Relaxed structures: C2/m Al2O3(100) on F-43m SiGe(110)

4 cells of Al2O3(100) on 3 of SiGe(110), with [010] along [001]; the film is strained by +4.6% and −4.7% in the plane and −0.5% along its normal. The learned potential PET-MAD placed the film on the substrate, for up to three pairs of terminations. DFT then relaxed up to 6 Å on each side of the interface, with the rest of the substrate held and the rest of the film rigid, and the same atoms of each slab alone.

The interface (64 Al, 36 Ge, 6 H, 96 O and 36 Si atoms), relaxed in r2SCAN+rVV10:
238
Lattice="0 5.5305 0 -11.7319 0 0 0 0 60.48" pbc="T T F"
H -11.718 0.519 6.885
H -7.808 0.519 6.885
H -3.897 0.519 6.885
H -9.77 3.64 6.855
H -5.859 3.64 6.855
H -1.949 3.64 6.855
Si -11.725 1.399 8.092
Si -7.814 1.399 8.092
Si -3.903 1.399 8.092
Ge -9.769 2.748 8.107
Ge -5.858 2.748 8.107
Ge -1.948 2.748 8.107
Ge -11.725 0.002 10.027
Ge -7.814 0.002 10.027
Ge -3.903 0.002 10.027
Si -9.771 4.153 10.026
Si -5.86 4.153 10.026
Si -1.95 4.153 10.026
Si -11.729 1.384 11.98
Si -7.819 1.384 11.98
Si -3.908 1.384 11.98
Ge -9.773 2.767 11.982
Ge -5.862 2.767 11.982
Ge -1.952 2.767 11.982
Ge -7.821 0 13.935
Ge -3.911 0 13.935
Ge 0 0 13.935
Si -9.777 4.148 13.935
Si -5.866 4.148 13.935
Si -1.955 4.148 13.935
Si -7.821 1.383 15.891
Si -3.911 1.383 15.891
Si 0 1.383 15.891
Ge -9.777 2.765 15.891
Ge -5.866 2.765 15.891
Ge -1.955 2.765 15.891
Ge -7.821 0 17.846
Ge -3.911 0 17.846
Ge 0 0 17.846
Si -9.777 4.148 17.846
Si -5.866 4.148 17.846
Si -1.955 4.148 17.846
Si -7.821 1.383 19.801
Si -3.911 1.383 19.801
Si 0 1.383 19.801
Ge -9.777 2.765 19.801
Ge -5.866 2.765 19.801
Ge -1.955 2.765 19.801
Ge -7.821 0 21.757
Ge -3.911 0 21.757
Ge 0 0 21.757
Si -9.777 4.148 21.757
Si -5.866 4.148 21.757
Si -1.955 4.148 21.757
Si -7.821 1.383 23.712
Si -3.911 1.383 23.712
Si 0 1.383 23.712
Ge -9.777 2.765 23.712
Ge -5.866 2.765 23.712
Ge -1.955 2.765 23.712
Ge -7.824 0.018 25.684
Ge -3.915 0.017 25.68
Ge -0.003 0.015 25.681
Si -9.779 4.158 25.664
Si -5.871 4.159 25.663
Si -1.959 4.157 25.668
Ge -9.785 2.74 27.629
Ge -5.872 2.746 27.632
Ge -1.956 2.73 27.633
Si -11.73 1.347 27.678
Si -7.828 1.361 27.677
Si -3.92 1.353 27.674
Si -9.798 4.566 29.12
Si -5.877 4.573 29.129
Si -1.949 4.579 29.099
Ge -7.844 0.218 29.846
Ge -3.912 0.208 29.845
Ge -0.003 0.232 29.864
O -9.457 2.047 32.75
O -6.904 2.049 32.783
O -3.59 2.046 32.787
O -1.058 2.045 32.791
O -9.457 4.794 32.751
O -6.904 4.793 32.786
O -3.592 4.8 32.788
O -1.058 4.8 32.792
Al -8.183 0.661 32.976
Al -2.326 0.662 33.043
Al -8.185 3.418 33.034
Al -2.326 3.419 33.059
Al -11.112 2.039 33.518
Al -5.25 2.041 33.538
Al -11.112 4.804 33.527
Al -5.25 4.804 33.548
O -11.101 0.658 34.584
O -5.238 0.659 34.6
O -11.101 3.42 34.586
O -5.237 3.421 34.604
O -8.211 0.657 34.818
O -8.213 3.422 34.843
O -2.343 0.658 34.858
O -2.344 3.423 34.866
Al -8.174 2.034 35.864
Al -2.307 2.039 35.892
Al -8.174 4.812 35.863
Al -2.307 4.808 35.892
Al -11.177 0.658 36.457
Al -5.319 0.658 36.464
Al -11.178 3.422 36.457
Al -5.321 3.422 36.466
O -9.809 2.038 36.648
O -6.559 2.039 36.592
O -0.683 2.04 36.594
O -9.809 4.806 36.647
O -6.558 4.807 36.59
O -0.682 4.806 36.592
O -3.948 2.039 36.658
O -3.948 4.805 36.657
O -11.025 0.659 38.412
O -5.159 0.659 38.412
O -11.025 3.425 38.412
O -5.159 3.425 38.412
O -8.387 0.652 38.497
O -2.521 0.652 38.497
O -8.387 3.417 38.497
O -2.521 3.417 38.497
Al -9.639 2.035 38.587
Al -3.772 2.035 38.587
Al -9.639 4.801 38.587
Al -3.772 4.801 38.587
Al -6.774 0.648 39.255
Al -0.908 0.648 39.255
Al -6.774 3.413 39.255
Al -0.908 3.413 39.255
O -6.719 2.03 40.296
O -0.853 2.03 40.296
O -6.719 4.796 40.296
O -0.853 4.796 40.296
O -9.737 2.043 40.437
O -3.872 2.043 40.437
O -9.737 4.808 40.437
O -3.872 4.808 40.437
Al -9.686 0.661 41.479
Al -3.82 0.661 41.479
Al -9.686 3.426 41.479
Al -3.82 3.426 41.479
Al -6.82 2.037 42.146
Al -0.954 2.037 42.146
Al -6.82 4.802 42.146
Al -0.954 4.802 42.146
O -8.07 0.655 42.234
O -2.204 0.655 42.234
O -8.07 3.42 42.234
O -2.204 3.42 42.234
O -11.3 0.651 42.321
O -5.434 0.651 42.321
O -11.3 3.416 42.321
O -5.434 3.416 42.321
O -6.649 2.042 44.083
O -0.783 2.042 44.083
O -6.649 4.807 44.083
O -0.783 4.807 44.083
O -9.877 2.034 44.169
O -4.012 2.034 44.169
O -9.877 4.8 44.169
O -4.012 4.8 44.169
Al -11.129 0.653 44.258
Al -5.263 0.653 44.258
Al -11.129 3.418 44.258
Al -5.263 3.418 44.258
Al -8.264 2.03 44.926
Al -2.398 2.03 44.926
Al -8.264 4.795 44.926
Al -2.398 4.795 44.926
O -8.209 0.648 45.967
O -2.343 0.648 45.967
O -8.209 3.413 45.967
O -2.343 3.413 45.967
O -11.228 0.66 46.109
O -5.362 0.66 46.109
O -11.228 3.426 46.109
O -5.362 3.426 46.109
Al -11.176 2.043 47.15
Al -5.31 2.043 47.15
Al -11.176 4.809 47.15
Al -5.31 4.809 47.15
Al -8.31 0.654 47.818
Al -2.444 0.654 47.818
Al -8.31 3.42 47.818
Al -2.444 3.42 47.818
O -9.561 2.038 47.906
O -3.695 2.038 47.906
O -9.561 4.803 47.906
O -3.695 4.803 47.906
O -6.924 2.034 47.992
O -1.058 2.034 47.992
O -6.924 4.799 47.992
O -1.058 4.799 47.992
O -8.141 0.653 49.745
O -2.275 0.653 49.745
O -8.141 3.418 49.745
O -2.275 3.418 49.745
O -11.394 0.651 49.801
O -5.528 0.651 49.801
O -11.394 3.417 49.801
O -5.528 3.417 49.801
Al -6.767 2.034 49.944
Al -0.901 2.034 49.944
Al -6.767 4.8 49.944
Al -0.901 4.8 49.944
Al -9.777 0.651 50.524
Al -3.911 0.651 50.524
Al -9.777 3.417 50.524
Al -3.911 3.417 50.524
O -9.739 2.034 51.554
O -3.873 2.034 51.554
O -9.739 4.799 51.554
O -3.873 4.799 51.554
O -6.845 2.033 51.812
O -0.979 2.033 51.812
O -6.845 4.798 51.812
O -0.979 4.798 51.812
Al -6.835 0.651 52.877
Al -0.969 0.651 52.877
Al -6.835 3.416 52.877
Al -0.969 3.416 52.877
Al -9.76 2.035 53.369
Al -3.894 2.035 53.369
Al -9.76 4.8 53.369
Al -3.894 4.8 53.369
O -11.032 0.651 53.628
O -8.495 0.652 53.645
O -5.166 0.651 53.628
O -2.629 0.652 53.645
O -11.032 3.416 53.628
O -8.495 3.417 53.645
O -5.166 3.416 53.628
O -2.629 3.417 53.645

The strained slab of C2/m Al2O3(100) alone (64 Al and 96 O atoms), relaxed in r2SCAN+rVV10:
160
Lattice="0 5.5305 0 -11.7319 0 0 0 0 34.56" pbc="T T F"
O -9.456 2.05 6.842
O -3.59 2.05 6.842
O -9.456 4.815 6.842
O -3.59 4.815 6.842
O -6.916 2.05 6.861
O -1.05 2.05 6.861
O -6.916 4.815 6.861
O -1.05 4.816 6.861
Al -8.189 0.667 7.114
Al -2.323 0.668 7.114
Al -8.189 3.433 7.114
Al -2.323 3.433 7.114
Al -11.115 2.05 7.605
Al -5.248 2.05 7.606
Al -11.115 4.815 7.605
Al -5.248 4.815 7.606
O -11.103 0.667 8.669
O -5.237 0.667 8.67
O -11.103 3.433 8.669
O -5.237 3.433 8.67
O -8.212 0.668 8.929
O -2.346 0.668 8.929
O -8.212 3.433 8.929
O -2.346 3.433 8.929
Al -8.174 2.05 9.96
Al -2.308 2.05 9.96
Al -8.174 4.816 9.96
Al -2.308 4.816 9.96
Al -11.182 0.667 10.537
Al -5.316 0.667 10.537
Al -11.182 3.433 10.537
Al -5.316 3.433 10.537
O -9.813 2.049 10.732
O -3.947 2.049 10.732
O -6.553 2.05 10.672
O -0.688 2.05 10.672
O -9.813 4.814 10.732
O -6.553 4.816 10.672
O -3.947 4.814 10.732
O -0.687 4.816 10.672
O -11.026 0.67 12.491
O -5.16 0.67 12.491
O -11.026 3.435 12.491
O -5.16 3.435 12.491
O -8.388 0.662 12.576
O -2.522 0.662 12.576
O -8.388 3.427 12.576
O -2.522 3.427 12.576
Al -9.64 2.046 12.665
Al -3.773 2.046 12.665
Al -9.64 4.811 12.665
Al -3.773 4.811 12.665
Al -6.775 0.658 13.333
Al -0.909 0.658 13.333
Al -6.775 3.423 13.333
Al -0.909 3.423 13.333
O -6.72 2.041 14.375
O -0.854 2.041 14.375
O -6.72 4.806 14.375
O -0.854 4.806 14.375
O -9.738 2.053 14.516
O -3.873 2.053 14.516
O -9.738 4.819 14.516
O -3.873 4.819 14.516
Al -9.687 0.671 15.558
Al -3.821 0.671 15.558
Al -9.687 3.436 15.558
Al -3.821 3.436 15.558
Al -6.821 2.047 16.225
Al -0.955 2.047 16.225
Al -6.821 4.813 16.225
Al -0.955 4.813 16.225
O -8.071 0.665 16.313
O -2.205 0.665 16.313
O -8.071 3.431 16.313
O -2.205 3.431 16.313
O -11.301 0.661 16.4
O -5.435 0.661 16.4
O -11.301 3.427 16.4
O -5.435 3.427 16.4
O -9.879 2.045 18.247
O -4.013 2.045 18.247
O -6.65 2.052 18.162
O -0.784 2.052 18.162
O -9.879 4.81 18.247
O -6.65 4.818 18.162
O -4.013 4.81 18.247
O -0.784 4.818 18.162
Al -11.13 0.663 18.337
Al -5.264 0.663 18.337
Al -11.13 3.428 18.337
Al -5.264 3.428 18.337
Al -8.265 2.041 19.005
Al -2.399 2.041 19.005
Al -8.265 4.806 19.005
Al -2.399 4.806 19.005
O -8.21 0.658 20.046
O -2.344 0.658 20.046
O -8.21 3.423 20.046
O -2.344 3.423 20.046
O -11.229 0.671 20.187
O -5.363 0.671 20.187
O -11.229 3.436 20.187
O -5.363 3.436 20.187
Al -11.177 2.054 21.229
Al -5.311 2.054 21.229
Al -11.177 4.819 21.229
Al -5.311 4.819 21.229
Al -8.311 0.665 21.896
Al -2.445 0.665 21.896
Al -8.311 3.43 21.896
Al -2.445 3.43 21.896
O -9.562 2.048 21.985
O -3.696 2.048 21.985
O -9.562 4.813 21.985
O -3.696 4.813 21.985
O -6.925 2.044 22.071
O -1.059 2.044 22.071
O -6.925 4.809 22.071
O -1.059 4.809 22.071
O -8.142 0.663 23.823
O -2.276 0.663 23.823
O -8.142 3.429 23.823
O -2.276 3.429 23.823
O -11.395 0.662 23.88
O -5.529 0.662 23.88
O -11.395 3.427 23.88
O -5.529 3.427 23.88
Al -6.768 2.045 24.022
Al -0.902 2.045 24.022
Al -6.768 4.81 24.022
Al -0.902 4.81 24.022
Al -9.778 0.662 24.603
Al -3.912 0.662 24.603
Al -9.778 3.427 24.603
Al -3.912 3.427 24.603
O -9.739 2.044 25.633
O -3.873 2.044 25.633
O -9.739 4.809 25.633
O -3.873 4.809 25.633
O -6.846 2.044 25.891
O -0.98 2.044 25.891
O -6.846 4.809 25.891
O -0.98 4.809 25.891
Al -6.836 0.661 26.956
Al -0.97 0.661 26.956
Al -6.836 3.426 26.956
Al -0.97 3.426 26.956
Al -9.761 2.045 27.448
Al -3.895 2.045 27.448
Al -9.761 4.81 27.448
Al -3.895 4.81 27.448
O -11.033 0.661 27.706
O -8.496 0.662 27.724
O -5.167 0.661 27.706
O -2.63 0.662 27.724
O -11.033 3.427 27.706
O -8.496 3.428 27.724
O -5.167 3.427 27.706
O -2.63 3.428 27.724
